Relaxed structures from a DFT study of one Rh atom on free-standing pristine monolayer 1H-MoS2, at 2% biaxial tension

They can include metastable forms and reference structures, such as a clean host or a free molecule. Learned potentials proposed many of the starting structures, and made any amorphous part.

A slab (Mo27RhS54, net moment 3 μB), relaxed in r2SCAN+rVV10:
82
Lattice="14.5613 8.407 0 -14.5613 8.407 0 0 0 17" pbc="T T F"
S 1.619 0.94 6.416
S -1.611 0.952 6.393
S -6.479 3.763 6.372
S -3.237 3.752 6.371
S 0 3.753 6.372
S 3.238 3.763 6.361
S 6.475 3.759 6.358
S -11.352 6.576 6.426
S -8.102 6.566 6.378
S -4.858 6.556 6.362
S -1.619 6.557 6.358
S 1.618 6.559 6.358
S 4.857 6.566 6.354
S 8.093 6.564 6.359
S 11.331 6.564 6.373
S -9.701 9.362 6.37
S -6.472 9.361 6.361
S -3.239 9.358 6.354
S 0.001 9.36 6.358
S 3.238 9.364 6.361
S 6.474 9.369 6.362
S 9.713 9.367 6.371
S -4.851 12.166 6.358
S -1.62 12.162 6.361
S 1.622 12.16 6.369
S 4.844 12.173 6.377
S 0.015 14.975 6.416
Mo -3.236 1.89 7.917
Mo -0.002 1.905 7.932
Mo 3.261 1.909 7.909
Mo -8.095 4.696 7.914
Mo -4.855 4.693 7.904
Mo -1.619 4.696 7.903
Mo 1.62 4.698 7.901
Mo 4.859 4.701 7.893
Mo 8.091 4.694 7.894
Mo -9.699 7.522 7.926
Mo -6.469 7.495 7.902
Mo -3.238 7.493 7.894
Mo -0.001 7.493 7.894
Mo 3.238 7.495 7.894
Mo 6.473 7.498 7.894
Mo 9.704 7.494 7.903
Mo 12.931 7.489 7.933
Mo -8.082 10.303 7.903
Mo -4.853 10.296 7.894
Mo -1.623 10.289 7.893
Mo 1.617 10.288 7.903
Mo 4.855 10.294 7.902
Mo 8.089 10.298 7.904
Mo -3.239 13.095 7.902
Mo -0.002 13.068 7.909
Mo 3.216 13.078 7.925
Mo -12.959 7.505 7.952
S -6.472 3.759 9.443
S -3.237 3.764 9.444
S -0.003 3.784 9.448
S 3.249 3.782 9.439
S 6.477 3.767 9.432
S -8.077 6.567 9.448
S -4.85 6.562 9.437
S -1.62 6.566 9.433
S 1.619 6.566 9.432
S 4.857 6.565 9.43
S 8.084 6.56 9.433
S 11.302 6.551 9.448
S -6.463 9.366 9.436
S -3.238 9.358 9.431
S -0.005 9.354 9.432
S 3.237 9.354 9.436
S 6.472 9.359 9.437
S 9.702 9.362 9.444
S -1.631 12.143 9.439
S -4.857 12.162 9.433
S 4.855 12.151 9.447
S -1.62 0.958 9.461
S 1.649 1.076 9.529
S -11.276 6.532 9.52
S -9.692 9.387 9.453
S 1.606 12.14 9.453
S -0.086 14.882 9.528
Rh -12.994 7.527 10.646

A slab (Mo27RhS54, net moment 3 μB), relaxed in r2SCAN+rVV10:
82
Lattice="14.5613 8.407 0 -14.5613 8.407 0 0 0 17" pbc="T T F"
S 1.551 1.082 6.945
S -0.047 3.838 6.94
S 3.184 3.899 6.897
S -10.982 6.42 6.92
S -7.792 6.372 6.881
S 11.096 6.455 6.92
S -3.215 3.732 6.96
S -4.751 6.512 6.954
S 7.976 6.479 6.952
S -1.602 6.594 6.953
S 1.583 6.62 6.956
S 4.802 6.568 6.958
S -9.811 9.231 7.029
S -6.499 9.305 6.966
S -3.26 9.35 6.959
S 6.468 9.3 6.955
S 9.675 9.281 6.961
S 12.846 9.343 6.988
S -0.012 9.41 6.964
S 3.215 9.382 6.964
S 8.188 12.046 6.952
S -8.169 12.087 6.966
S -4.953 12.093 6.957
S -1.712 12.134 6.962
S 4.957 12.073 6.961
S 1.61 12.235 6.989
S -0.308 14.902 6.96
Mo -0.091 2.033 8.5
Mo 3.17 2.18 8.5
Mo -4.798 4.64 8.5
Mo 7.994 4.62 8.5
Mo -1.624 4.734 8.5
Mo 4.797 4.706 8.5
Mo 1.575 4.765 8.5
Mo -9.261 7.182 8.5
Mo -6.348 7.414 8.5
Mo 9.573 7.401 8.5
Mo 12.605 7.377 8.5
Mo -3.2 7.49 8.5
Mo -0.013 7.543 8.5
Mo 3.199 7.519 8.5
Mo 6.416 7.452 8.5
Mo -11.573 8.071 8.5
Mo -8.132 10.221 8.5
Mo -4.901 10.245 8.5
Mo 4.881 10.241 8.5
Mo 8.099 10.207 8.5
Mo -1.662 10.292 8.5
Mo 1.607 10.34 8.5
Mo 11.272 10.268 8.5
Mo -3.369 13.038 8.5
Mo 3.373 13.018 8.5
Mo 6.629 12.977 8.5
Mo -0.12 13.073 8.5
Rh 0.644 16.265 8.5
S -3.216 3.732 10.04
S -4.751 6.512 10.047
S 7.976 6.479 10.048
S -1.602 6.594 10.048
S 1.583 6.62 10.044
S 4.802 6.568 10.042
S -9.811 9.231 9.97
S -6.5 9.305 10.035
S -3.26 9.35 10.041
S 6.468 9.3 10.045
S 9.675 9.281 10.04
S 12.846 9.343 10.012
S -0.012 9.41 10.037
S 3.215 9.382 10.036
S 8.188 12.046 10.049
S -8.17 12.087 10.034
S -4.953 12.093 10.043
S -1.712 12.134 10.039
S 4.957 12.073 10.039
S 1.61 12.235 10.011
S -0.307 14.902 10.041
S 1.551 1.082 10.055
S -0.047 3.837 10.061
S 3.184 3.899 10.103
S -10.982 6.42 10.08
S -7.792 6.372 10.119
S 11.096 6.455 10.08

A slab (Mo27RhS54, net moment 3 μB), relaxed in r2SCAN+rVV10:
82
Lattice="14.5613 8.407 0 -14.5613 8.407 0 0 0 17" pbc="T T F"
S -0.504 14.654 6.532
S 11.137 6.472 6.898
S -0.024 9.34 6.943
S 9.695 9.322 6.944
S -1.77 12.014 6.898
S -1.583 0.959 6.952
S -3.225 3.718 6.962
S 0.023 3.743 7.024
S 3.239 3.803 7.033
S -8.031 6.51 7.032
S -4.846 6.513 6.989
S -1.619 6.535 6.962
S 8.017 6.5 6.972
S 1.612 6.565 6.977
S 4.835 6.559 6.989
S -3.307 9.298 6.972
S 6.468 9.342 6.962
S 3.225 9.361 6.962
S -4.963 12.081 6.975
S 8.109 12.126 6.977
S 1.656 12.161 6.952
S 4.871 12.16 7.023
S -6.542 9.319 7.06
S -8.144 12.094 7.06
S 1.675 0.985 7.225
S -11.255 6.564 7.226
S -9.753 9.315 7.227
Rh 1.075 15.568 7.946
Mo -0.138 13.025 8.337
Mo -1.732 15.786 8.337
Mo -4.829 4.636 8.515
Mo -1.625 4.682 8.509
Mo 8.044 4.654 8.546
Mo -3.233 7.449 8.512
Mo -0.011 7.495 8.498
Mo 3.219 7.513 8.515
Mo 6.452 7.488 8.512
Mo 9.639 7.451 8.483
Mo -4.891 10.244 8.546
Mo -1.672 10.227 8.483
Mo 11.324 10.239 8.48
Mo 1.585 10.293 8.48
Mo 4.86 10.264 8.509
Mo 8.103 10.255 8.498
Mo -3.332 13.022 8.46
Mo -0.008 1.925 8.608
Mo -8.02 4.635 8.559
Mo 4.843 4.738 8.573
Mo 1.622 4.75 8.559
Mo -6.419 7.43 8.573
Mo -8.108 10.265 8.649
Mo 3.28 13.043 8.607
Mo 3.227 2.125 8.739
Mo -9.49 7.337 8.738
Mo -11.992 8.023 9.424
S -0.088 14.895 9.812
S -3.22 3.689 10.036
S -1.613 6.548 10.044
S 6.482 9.342 10.044
S 9.713 9.311 10.026
S 12.925 9.25 9.991
S -0.024 9.361 10.026
S 3.202 9.38 10.036
S -1.673 12.118 9.967
S 1.53 12.174 9.991
S -3.286 14.911 9.967
S -0.044 3.83 10.078
S 6.455 3.77 10.128
S -4.784 6.488 10.073
S 8.057 6.544 10.055
S 1.594 6.623 10.067
S 4.845 6.625 10.073
S -6.451 9.311 10.128
S -3.248 9.311 10.055
S -4.884 12.126 10.063
S 4.912 12.06 10.077
S 8.15 12.081 10.066
S 3.248 3.986 10.191
S -7.868 6.425 10.191
S -9.74 9.322 10.215
S 1.59 1.432 10.468
S 3.652 14.674 10.468

A slab (Mo27RhS54, net moment 3 μB), relaxed in r2SCAN+rVV10:
82
Lattice="14.5613 8.407 0 -14.5613 8.407 0 0 0 17" pbc="T T F"
S -6.485 3.743 6.511
S -3.24 3.747 6.524
S 3.232 3.745 6.517
S 6.48 3.741 6.499
S -8.109 6.544 6.523
S -4.862 6.541 6.501
S -1.617 6.521 6.513
S 1.615 6.523 6.511
S 4.858 6.544 6.494
S 8.104 6.546 6.512
S -9.702 9.33 6.523
S -6.468 9.341 6.498
S -3.239 9.333 6.495
S 0 9.33 6.5
S 3.237 9.337 6.499
S 6.464 9.346 6.501
S 9.696 9.338 6.523
S -1.629 12.141 6.517
S 1.629 12.143 6.524
S -4.842 12.153 6.51
S 4.839 12.156 6.524
S -1.602 0.925 6.641
S 0 3.695 6.578
S -11.365 6.561 6.605
S 11.361 6.559 6.576
S -12.966 9.323 6.642
S 0.004 14.971 6.641
Mo -4.867 4.685 8.047
Mo 4.866 4.684 8.037
Mo 8.093 4.673 8.042
Mo -6.473 7.477 8.043
Mo -3.241 7.471 8.038
Mo -0.001 7.468 8.043
Mo 3.238 7.47 8.036
Mo 6.47 7.477 8.037
Mo -8.074 10.281 8.04
Mo -4.851 10.274 8.036
Mo -1.624 10.256 8.037
Mo 1.621 10.258 8.041
Mo 4.849 10.273 8.043
Mo 8.07 10.279 8.047
Mo 3.28 1.897 8.062
Mo -8.096 4.673 8.055
Mo -1.625 4.678 8.076
Mo 1.622 4.68 8.072
Mo -9.697 7.477 8.087
Mo 9.698 7.474 8.075
Mo 11.271 10.305 8.069
Mo -0.005 13.023 8.062
Mo -3.242 13.068 8.071
Mo 3.236 13.065 8.088
Mo 0.007 1.89 8.185
Mo -12.945 7.473 8.207
Mo -1.635 15.862 8.182
S -6.481 3.74 9.586
S 6.48 3.744 9.575
S -3.27 3.773 9.6
S -0.001 3.791 9.649
S 3.274 3.774 9.593
S -8.07 6.537 9.599
S 4.859 6.547 9.573
S 8.071 6.534 9.587
S 11.278 6.511 9.649
S -4.859 6.551 9.58
S -1.624 6.557 9.588
S 1.622 6.555 9.587
S -6.461 9.346 9.576
S -3.241 9.332 9.574
S -0.003 9.329 9.575
S 3.237 9.329 9.576
S 6.458 9.338 9.579
S -9.66 9.363 9.6
S 9.657 9.35 9.6
S -4.866 12.131 9.587
S -1.634 12.091 9.593
S 1.622 12.091 9.6
S 4.864 12.126 9.599
S -1.758 1.014 9.693
S -11.284 6.514 9.655
S -0.009 14.734 9.747
S 1.8 1.05 9.752
Rh -14.551 8.403 10.506

A slab (Mo27RhS54, net moment 3 μB), relaxed in r2SCAN+rVV10:
82
Lattice="14.5613 8.407 0 -14.5613 8.407 0 0 0 17" pbc="T T F"
Rh 1.559 15.908 6.354
S 1.644 1.049 7.473
S 12.934 9.339 7.539
S -9.699 9.363 7.546
S 1.597 12.115 7.547
S -0.093 14.856 7.475
S 3.281 14.913 7.471
S -3.245 3.739 7.556
S 6.469 3.743 7.568
S -0.01 3.76 7.552
S 3.242 3.757 7.562
S -8.085 6.543 7.552
S -4.858 6.537 7.563
S -1.627 6.541 7.567
S 1.612 6.541 7.568
S 4.849 6.54 7.57
S 8.077 6.535 7.567
S 11.294 6.525 7.552
S -6.471 9.342 7.565
S -3.246 9.333 7.57
S -0.013 9.329 7.568
S 3.23 9.33 7.564
S 6.464 9.335 7.563
S 9.694 9.337 7.556
S -4.865 12.137 7.568
S -1.639 12.117 7.562
S 4.846 12.127 7.552
S 8.081 12.141 7.557
Mo 1.593 15.886 9.046
Mo -0.007 1.879 9.065
Mo 3.256 1.884 9.094
Mo -4.863 4.668 9.096
Mo -1.627 4.671 9.097
Mo 1.613 4.673 9.099
Mo 4.851 4.677 9.108
Mo 8.084 4.67 9.107
Mo -9.708 7.499 9.074
Mo -6.477 7.471 9.098
Mo -3.246 7.468 9.106
Mo -0.009 7.468 9.106
Mo 3.23 7.47 9.107
Mo 6.465 7.473 9.106
Mo 9.696 7.47 9.097
Mo 12.923 7.463 9.066
Mo -8.089 10.278 9.098
Mo -4.86 10.271 9.107
Mo -1.631 10.263 9.108
Mo 1.609 10.263 9.097
Mo 4.847 10.27 9.098
Mo 8.081 10.274 9.096
Mo 11.319 10.272 9.082
Mo -0.011 13.041 9.093
Mo -3.247 13.07 9.099
Mo 3.207 13.055 9.073
Mo 6.458 13.079 9.086
S -3.244 3.726 10.628
S -0.007 3.727 10.627
S 3.231 3.738 10.64
S 6.468 3.734 10.643
S -8.111 6.542 10.622
S -4.866 6.531 10.638
S -1.627 6.531 10.642
S 1.611 6.534 10.642
S 4.849 6.542 10.646
S 8.085 6.54 10.642
S 11.323 6.539 10.628
S -12.949 9.321 10.584
S -9.708 9.337 10.631
S -6.479 9.336 10.64
S -3.247 9.333 10.646
S -0.006 9.335 10.643
S 3.23 9.34 10.639
S 6.466 9.345 10.638
S 9.706 9.343 10.628
S 12.945 9.334 10.606
S -4.859 12.141 10.643
S -1.629 12.136 10.64
S 1.615 12.135 10.631
S 4.835 12.15 10.622
S 8.074 12.145 10.628
S 0.007 14.949 10.585
S 3.199 14.96 10.572
